Relaxed crystal structures

MgBeO2 (P-4m2), relaxed in r2SCAN:
{"group": "P-4m2", "cell": {"a": 2.935, "c": 4.257}, "sites": [["Be", "1a", 0, 0, 0], ["Mg", "1c", 0.5, 0.5, 0.5], ["O", "2g", 0, 0.5, 0.2067]]}
